Relaxed surfaces of NaO2 (Pnnm)

Miller indices refer to the conventional cell with roughly a = 4.3 Å, b = 5.5 Å, c = 3.4 Å. A slab's termination, or an adsorbate's site, needn't be the most stable one. Unless it was free, the lattice is the bulk crystal's, which may come from another functional.

A (101) slab (12 Na and 24 O atoms), relaxed in r2SCAN:
36
Lattice="5.4424 0 0 0 5.5339 0 0 0 28.5224" pbc="T T F"
O 5.093 0.47 7.474
O 2.372 2.297 7.474
Na 4.634 2.777 7.752
Na 1.912 5.524 7.752
O 1.51 3.203 7.935
O 4.231 5.097 7.935
O 1.642 0.462 10.063
O 4.364 2.305 10.063
Na 1.258 2.776 10.317
Na 3.979 5.524 10.317
O 3.586 3.224 10.635
O 0.865 5.077 10.635
O 3.6 0.45 12.646
O 0.878 2.317 12.646
Na 0.494 0.004 12.953
Na 3.215 2.763 12.953
O 0.109 3.224 13.245
O 2.83 5.077 13.245
O 0.14 0.457 15.278
O 2.861 2.31 15.278
Na 5.197 2.771 15.569
Na 2.476 5.53 15.569
O 2.091 3.217 15.876
O 4.812 5.083 15.876
O 2.106 0.457 17.887
O 4.827 2.31 17.887
Na 4.435 0.01 18.205
Na 1.713 2.757 18.205
O 4.05 3.229 18.459
O 1.329 5.072 18.459
O 4.179 0.436 20.585
O 1.458 2.331 20.585
Na 1.056 0.01 20.771
Na 3.777 2.757 20.771
O 0.597 3.237 21.05
O 3.318 5.064 21.05

A (001) slab (16 Na and 32 O atoms), relaxed in r2SCAN:
48
Lattice="5.5339 0 0 0 8.6876 0 0 0 27.9669" pbc="T T F"
O 0.408 6.032 7.407
O 5.028 7.004 7.417
Na 2.718 6.515 7.504
O 3.166 4.85 9.039
O 2.278 8.19 9.025
Na 5.459 4.468 9.079
Na 5.515 8.587 9.072
O 3.234 0.419 9.166
O 2.201 3.944 9.179
O 0.403 1.676 10.61
Na 2.735 2.181 10.626
O 5.067 2.688 10.625
O 0.43 6.054 10.745
Na 2.732 6.528 10.748
O 5.032 7.006 10.754
Na 5.511 0.04 12.344
O 3.196 0.508 12.327
O 2.312 3.864 12.323
Na 5.53 4.327 12.342
O 3.224 4.834 12.355
O 2.285 8.225 12.363
O 0.454 1.703 13.988
Na 2.766 2.191 13.969
O 5.079 2.676 14.007
O 0.461 6.044 13.96
Na 2.773 6.53 13.998
O 5.085 7.017 13.979
O 3.254 0.496 15.605
O 2.313 3.886 15.612
Na 0.007 4.392 15.625
O 3.226 4.857 15.645
O 2.342 8.214 15.637
Na 0.027 8.681 15.624
O 0.5 1.714 17.215
Na 2.801 2.191 17.219
O 5.103 2.667 17.223
O 0.466 6.034 17.34
Na 2.798 6.541 17.34
O 5.129 7.046 17.355
O 3.328 4.779 18.787
O 2.297 8.301 18.801
Na 0.016 0.135 18.897
O 3.253 0.529 18.947
O 2.363 3.872 18.924
Na 0.07 4.256 18.886
Na 2.813 2.209 20.463
O 0.504 1.72 20.552
O 5.123 2.692 20.557

A (111) slab (20 Na and 40 O atoms), relaxed in r2SCAN with the first 24 atoms held:
60
Lattice="5.4424 0 0 1.4839 12.2473 0 0 0 28.3875" pbc="T T F"
O 5.086 4.416 12.149
O 3.107 10.54 12.149
Na 1.979 3.878 12.222
Na 5.442 10.002 12.222
O 4.315 3.34 12.294
O 2.335 9.464 12.294
O 2.365 6.094 12.944
O 5.828 12.218 12.944
Na 1.237 0.255 13.406
Na 4.7 6.379 13.406
O 3.573 0.539 13.869
O 1.593 6.663 13.869
O 1.623 3.293 14.519
O 5.086 9.417 14.519
Na 3.958 2.755 14.591
Na 1.979 8.879 14.591
O 0.851 2.217 14.664
O 4.315 8.341 14.664
O 4.344 4.971 15.314
O 2.365 11.095 15.314
Na 1.237 5.256 15.776
Na 4.7 11.379 15.776
O 3.573 5.54 16.238
O 1.593 11.664 16.238
O 2.947 0.578 7.513
Na 5.213 0.157 7.663
O 3.53 11.853 7.651
O 0.317 2.329 8.212
Na 2.573 2.574 8.691
O 4.877 2.848 9.066
O 3.054 5.555 9.798
O 2.18 4.552 9.876
Na 5.313 5.009 9.871
O 5.905 10.564 9.939
Na 3.561 11.193 9.89
O 6.648 11.671 9.886
O 2.382 1.148 10.595
O 5.751 7.157 10.674
Na 4.703 1.417 11.039
Na 2.578 7.49 11.043
O 4.896 7.827 11.444
O 1.583 1.674 11.523
O 2.926 1.155 16.9
Na 0.655 1.636 16.929
O 3.809 2.15 16.936
O 1.645 8.302 16.892
O 6.298 7.236 17.027
Na 3.972 7.739 16.955
O 1.079 3.809 17.748
O 4.218 10.001 17.705
Na 3.392 4.094 18.11
Na 6.571 10.232 18.101
O 3.395 10.809 18.377
O 5.655 4.387 18.58
O 2.985 6.033 19.345
Na 6.175 6.538 19.334
O 3.891 7.006 19.27
Na 3.543 9.151 20.012
O 1.258 8.665 20.149
O 5.803 9.653 20.216
